Relaxed structures: Pd(111) on LaScO3(001) (orthorhombic perovskite structure)

The metal film is strained to fit the substrate, and the learned potential PET-MAD placed it. DFT then relaxed the substrate's upper half and the film's two nearest planes, with the rest of the film rigid.

The substrate's slab alone (16 La, 48 O and 16 Sc atoms), relaxed in r2SCAN+rVV10:
80
Lattice="5.7757 8.0714 0 -5.7757 8.0714 0 0 0 29.9055" pbc="T T F"
O -2.062 4.114 5.5
O -2.063 8.003 5.502
O 3.713 8.003 5.502
O -2.062 12.186 5.5
O 0.271 2.022 5.806
O 0.271 10.094 5.806
La -3.091 10.095 6.149
La 2.684 10.095 6.149
La -3.079 6.058 6.321
La 2.697 6.058 6.321
Sc -0.246 3.96 6.371
Sc -0.246 8.155 6.372
Sc 5.529 8.155 6.372
Sc -0.246 12.032 6.371
O 0.149 6.058 6.53
O 0.149 14.13 6.53
O 1.631 3.757 7.514
O -4.145 8.366 7.516
O 1.63 8.366 7.516
O 1.631 11.828 7.514
O -1.11 3.684 8.126
O -1.109 8.428 8.128
O 4.667 8.428 8.128
O -1.11 11.755 8.126
O -2.651 6.056 8.607
O 3.124 6.056 8.607
La 0.253 2.021 9.157
Sc 2.877 4.042 9.165
La -0.192 6.056 9.18
Sc -2.899 8.07 9.166
Sc 2.876 8.07 9.166
La 0.253 10.093 9.157
Sc 2.877 12.114 9.165
La -0.192 14.127 9.18
O -3.073 10.092 9.693
O 2.703 10.092 9.693
O 1.18 4.453 10.339
O -4.596 7.654 10.339
O 1.18 7.654 10.339
O 1.18 12.525 10.339
O -1.702 4.493 10.848
O -1.701 7.612 10.845
O 4.073 7.617 10.847
O -1.7 12.571 10.845
O -0.209 2.02 11.508
O -0.198 10.092 11.496
Sc -0.019 4.049 12.023
La -3.076 6.052 12.021
La 2.696 6.057 12.017
Sc -0.021 8.065 12.023
Sc 5.757 8.061 12.021
La 3.125 10.091 12.046
Sc -0.019 12.119 12.022
La -2.646 10.092 12.057
O 0.242 6.058 12.598
O 0.245 14.126 12.598
O 1.755 3.67 13.083
O -4.027 8.45 13.087
O 1.762 8.44 13.074
O 1.767 11.748 13.071
O -1.288 8.376 13.648
O -1.266 3.772 13.675
O 4.504 8.344 13.667
O -1.279 11.818 13.657
O -2.748 6.056 14.679
O 3.033 6.055 14.679
Sc 2.638 3.961 14.828
Sc -3.137 8.152 14.828
Sc 2.633 8.152 14.825
Sc 2.636 12.027 14.826
La -0.198 6.035 14.879
La -0.197 14.132 14.876
La -0.172 2.014 14.988
La -0.194 10.091 15.014
O -2.642 10.092 15.375
O 3.158 10.089 15.365
O 0.819 4.112 15.695
O -4.96 8.001 15.695
O 0.811 8.007 15.685
O 0.813 12.162 15.687

The substrate's slab alone (16 La, 48 O and 16 Sc atoms), relaxed in r2SCAN+rVV10:
80
Lattice="5.7757 8.0714 0 -5.7757 8.0714 0 0 0 29.9055" pbc="T T F"
O -2.062 4.114 5.5
O -2.063 8.003 5.502
O 3.713 8.003 5.502
O -2.062 12.186 5.5
O 0.271 2.022 5.806
O 0.271 10.094 5.806
La -3.091 10.095 6.149
La 2.684 10.095 6.149
La -3.079 6.058 6.321
La 2.697 6.058 6.321
Sc -0.246 3.96 6.371
Sc -0.246 8.155 6.372
Sc 5.529 8.155 6.372
Sc -0.246 12.032 6.371
O 0.149 6.058 6.53
O 0.149 14.13 6.53
O 1.631 3.757 7.514
O -4.145 8.366 7.516
O 1.63 8.366 7.516
O 1.631 11.828 7.514
O -1.11 3.684 8.126
O -1.109 8.428 8.128
O 4.667 8.428 8.128
O -1.11 11.755 8.126
O -2.651 6.056 8.607
O 3.124 6.056 8.607
La 0.253 2.021 9.157
Sc 2.877 4.042 9.165
La -0.192 6.056 9.18
Sc -2.899 8.07 9.166
Sc 2.876 8.07 9.166
La 0.253 10.093 9.157
Sc 2.877 12.114 9.165
La -0.192 14.127 9.18
O -3.073 10.092 9.693
O 2.703 10.092 9.693
O 1.18 4.453 10.339
O -4.596 7.654 10.339
O 1.18 7.654 10.339
O 1.18 12.525 10.339
O -1.699 4.5 10.844
O -1.7 7.611 10.845
O 4.076 7.611 10.845
O -1.699 12.572 10.844
O -0.204 2.019 11.5
O -0.204 10.091 11.5
Sc -0.02 4.046 12.024
La -3.081 6.056 12.012
La 2.694 6.056 12.012
Sc -0.02 8.064 12.024
Sc 5.756 8.064 12.024
Sc -0.02 12.118 12.024
La -2.646 10.092 12.051
La 3.129 10.092 12.051
O 0.239 6.055 12.599
O 0.239 14.127 12.599
O 1.761 3.674 13.074
O -4.014 8.436 13.073
O 1.762 8.436 13.073
O 1.761 11.745 13.074
O -1.278 3.746 13.662
O -1.277 8.363 13.664
O 4.498 8.363 13.664
O -1.278 11.817 13.662
O -2.745 6.055 14.688
O 3.03 6.055 14.688
Sc 2.63 3.959 14.826
Sc -3.146 8.152 14.826
Sc 2.63 8.152 14.826
Sc 2.63 12.03 14.826
La -0.198 6.056 14.879
La -0.198 14.127 14.879
La -0.209 2.02 15.023
La -0.209 10.091 15.023
O -2.622 10.091 15.383
O 3.154 10.091 15.382
O 0.811 4.107 15.689
O -4.964 8.004 15.69
O 0.812 8.004 15.69
O 0.811 12.178 15.689

The strained film alone (56 Pd atoms), relaxed in r2SCAN+rVV10:
56
Lattice="5.7757 8.0714 0 -5.7757 8.0714 0 0 0 29.9055" pbc="T T F"
Pd -0.24 0.447 18.016
Pd 0.173 3.33 18.016
Pd 2.648 4.483 18.016
Pd -1.89 5.059 18.016
Pd 0.585 6.212 18.016
Pd -3.953 6.789 18.016
Pd 3.061 7.365 18.016
Pd -1.477 7.942 18.016
Pd 0.998 9.095 18.016
Pd -3.54 9.672 18.016
Pd 3.473 10.248 18.016
Pd -1.065 10.825 18.016
Pd 1.411 11.978 18.016
Pd -0.652 13.707 18.016
Pd 0.552 1.792 20.257
Pd -1.511 3.522 20.257
Pd 0.964 4.675 20.257
Pd -3.574 5.251 20.257
Pd 3.44 5.828 20.257
Pd -1.098 6.404 20.257
Pd 1.377 7.557 20.257
Pd -3.161 8.134 20.257
Pd 3.852 8.71 20.257
Pd -0.686 9.287 20.257
Pd 1.789 10.44 20.257
Pd -2.749 11.016 20.257
Pd -0.273 12.169 20.257
Pd 0.139 15.052 20.257
Pd -1.102 1.989 22.465
Pd 1.373 3.142 22.465
Pd -0.69 4.871 22.465
Pd 1.786 6.024 22.465
Pd -2.753 6.601 22.465
Pd 4.261 7.177 22.465
Pd -0.277 7.754 22.465
Pd -4.815 8.33 22.465
Pd 2.198 8.907 22.465
Pd -2.34 9.484 22.465
Pd 0.135 10.637 22.465
Pd 2.611 11.79 22.465
Pd -1.927 12.366 22.465
Pd 0.548 13.519 22.465
Pd -0.14 3.334 24.712
Pd 2.336 4.487 24.712
Pd -2.203 5.063 24.712
Pd 0.273 6.217 24.712
Pd -4.265 6.793 24.712
Pd 2.748 7.37 24.712
Pd -1.79 7.946 24.712
Pd 5.223 8.523 24.712
Pd 0.685 9.099 24.712
Pd -3.853 9.676 24.712
Pd 3.161 10.252 24.712
Pd -1.377 10.829 24.712
Pd 1.098 11.982 24.712
Pd -0.965 13.711 24.712
